Relaxed structures from a DFT study of the aqueous cleavage of the Nb-O bond of NbO(OH)2-ONbO(OH)2 (a cluster model of Nb2O5) by HF2⁻; 3 further explicit waters

They can include metastable forms and fragments. Learned potentials proposed many of the starting structures.

The reactants' complex (2 F, 11 H, 2 Nb and 10 O atoms, charge -1, singlet), relaxed in B3LYP-D4 in a continuum of water:
25
pbc="F F F"
O 0.067 -2.617 -2.639
Nb 0.146 -1.603 -1.222
O -0.679 -2.362 0.393
O 1.988 -1.773 -0.697
O 0.171 0.255 -1.654
Nb 0.245 1.997 -0.742
O -0.341 3.237 -1.812
O 0.268 2.729 1.066
O -1.713 1.212 0.043
F 2.948 0.127 0.95
F 1.44 0.714 2.569
O -1.079 -0.257 2.15
O -2.185 -1.086 -1.544
O 2.182 2.069 -0.945
H -1.324 -3.085 0.358
H 2.364 -1.117 -0.061
H 0.644 2.138 1.753
H -1.539 0.722 0.908
H -2.088 0.521 -0.546
H -0.165 0.039 2.36
H -0.959 -1.084 1.628
H -2.82 -1.764 -1.26
H -2.425 -0.864 -2.46
H 2.198 0.413 1.766
H 2.656 1.438 -0.364

The products' complex (2 F, 11 H, 2 Nb and 10 O atoms, charge -1, singlet), relaxed in B3LYP-D4 in a continuum of water:
25
pbc="F F F"
O -1.229 1.27 -3.599
Nb -1.372 0.033 -2.09
O -2.327 0.521 -0.71
O -2.536 -1.217 -3.009
O 0.039 -1.196 -1.687
Nb 2.602 -0.185 1.187
O 1.159 1.248 1.153
O 3.493 0.008 -0.288
O 1.212 -1.449 0.713
F 3.44 1.057 2.465
F 3.542 -1.553 2.226
O 0.136 1.603 -1.276
O -1.423 0.656 1.91
O -0.844 -1.947 2.386
H -1.841 0.632 1.021
H -3.447 -1.398 -2.733
H 0.903 1.749 -1.851
H 0.482 -1.712 1.34
H 0.477 -1.295 -0.798
H -1.209 2.231 -3.467
H -1.518 -2.514 1.981
H 1.414 2.113 1.508
H -1.176 -1.017 2.263
H -0.486 0.899 1.71
H 0.51 1.463 -0.357

An intermediate (2 F, 11 H, 2 Nb and 10 O atoms, charge -1, singlet), relaxed in B3LYP-D4 in a continuum of water:
25
pbc="F F F"
O -0.306 -2.842 1.717
Nb -0.359 -1.116 1.494
O 1.471 -0.58 2.05
O -1.302 -0.647 3.166
O 0.065 -0.946 -0.412
Nb 0.957 -0.199 -1.928
O 0.038 -0.842 -3.263
O 2.547 -1.335 -2.008
O -0.496 1.474 -1.477
F -2.763 0.619 -1.254
F 1.805 1.358 -2.807
O -0.484 1.336 1.273
O -2.41 -0.942 0.634
O 2.243 0.82 -0.138
H 2.08 -1.277 2.338
H -1.68 0.228 3.335
H 2.639 -1.981 -2.724
H -0.451 2.259 -2.044
H 2.112 0.336 0.719
H -1.304 1.743 1.59
H -0.423 1.58 0.322
H -2.571 -0.298 -0.155
H -3.117 -0.787 1.28
H -1.491 1.149 -1.433
H 3.199 0.892 -0.273

An intermediate (2 F, 11 H, 2 Nb and 10 O atoms, charge -1, singlet), relaxed in B3LYP-D4 in a continuum of water:
25
pbc="F F F"
O -2.498 -1.483 -1.382
Nb -1.186 -1.05 -0.318
O -1.703 -2.119 1.256
O 0.145 -0.318 -1.692
O -1.687 0.684 0.312
Nb -1.222 2.482 0.895
O -2.45 2.774 2.105
O 0.261 1.699 2.034
O 0.492 2.215 -0.87
F -2.105 3.3 -0.666
F -0.197 4.175 1.034
O 0.8 -0.647 0.988
O 0.055 -2.919 -0.731
O 2.285 -1.937 -1.849
H -1.11 -2.2 2.018
H -0.216 -0.281 -2.592
H 1.04 2.243 2.218
H 1.396 2.312 -0.535
H 2.975 -1.693 -1.212
H 0.683 0.23 1.465
H 1.034 -1.3 1.663
H 0.971 -2.744 -1.082
H 0.145 -3.534 0.014
H 0.443 1.286 -1.226
H 1.647 -1.177 -1.846

An intermediate (2 F, 11 H, 2 Nb and 10 O atoms, charge -1, singlet), relaxed in B3LYP-D4 in a continuum of water:
25
pbc="F F F"
O -0.484 3.698 0.699
Nb -0.665 2.036 -0.319
O -2.35 2.138 -0.734
O 0.436 2.617 -1.813
O -0.27 0.079 -1.067
Nb 1.418 -1.141 -1.344
O 0.543 -2.47 -0.25
O 1.099 -1.811 -2.919
O 1.994 -0.179 0.828
F 3.236 -1.805 -1.072
F 2.233 0.604 -1.881
O -0.327 1.019 1.42
O -1.11 -1.535 1.758
O -2.509 -1.37 -0.607
H -1.325 -1.753 2.676
H 1.221 2.053 -1.985
H 1.188 0.27 1.196
H 2.254 -0.84 1.488
H -1.096 -0.474 -0.98
H 0.356 3.934 1.123
H -2.495 -2.217 -1.078
H 0.091 -2.261 0.599
H -2.186 -1.579 0.3
H -0.855 -0.574 1.742
H -0.396 1.561 2.221
